Orthorhombic AgYPo2 from first principles

This crystal was modelled from LiYPo2 (R-3m; itself a constructed crystal) by replacing Li by Ag, then rearranging the Ag and Y atoms into a pattern of space group Imma.

r2SCAN: meta-GGA DFT (VASP), gave the structure
PBEsol: plane-wave DFT (VASP), relaxed for itself
PET-MAD-S 1.6: machine-learned potential, relaxed for itself

Computing times, on virtual CPUs of a shared Intel Xeon server
Method | k-points | One run
r2SCAN (VASP) | 5×5×5 | 5.2 min on 16 CPUs
PBEsol (VASP) | 5×5×5 | 2.7 min on 12 CPUs
PET-MAD-S 1.6 | n/a | under 1 s on 1 CPU
One run is the wall time to compute the 16-atom cell from scratch, at fixed geometry with those k-points, plus any analysis of its bands, orbitals and charges, which differs between methods.

Spin-orbit coupling splits the 6p bands of Po by 2 eV or more, so the gaps, masses and densities of states of a method without it are rough. The density of states is a broadened average over interpolated bands, and can be 20% or more from the value at the Fermi level itself.

Property | Method and value
Formation energy (eV/atom) | r2SCAN gives −0.750, PBEsol gives −0.552, PET-MAD-S 1.6 gives −0.679
Volume per atom (Å³) | r2SCAN gives 31.30, PBEsol gives 29.72, PET-MAD-S 1.6 gives 31.43
Density of states within 0.4 eV of E_F (states/eV per atom) | r2SCAN gives 0.16, PBEsol gives 0.25

It has no band gap in r2SCAN, and the states at the Fermi level are mainly Y d and Po p.

At 0 K, PET-MAD-S 1.6 finds it unstable, with imaginary vibration at the zone centre (down to 52i cm⁻¹). In r2SCAN another ordering, of space group R-3m, lies 39 meV/atom lower.

The crystal is orthorhombic (Imma). Its primitive cell in fractional coordinates:
a, b, c = 8.85, 8.922, 8.922 Å; α, β, γ = 60.16°, 119.73°, 119.73°
Ag 0 0 0
Ag 0 0.5 0.5
Ag 0.5 0 0.5
Ag 0 0.5 0
Y 0.5 0.5 0
Y 0 0 0.5
Y 0.5 0 0
Y 0.5 0.5 0.5
Po 0.7507 0.2507 0.2507
Po 0.7507 0.7507 0.7507
Po 0.2463 0.25 0.75
Po 0.2415 0.75 0.25
Po 0.2493 0.7493 0.7493
Po 0.2493 0.2493 0.2493
Po 0.7537 0.75 0.25
Po 0.7585 0.25 0.75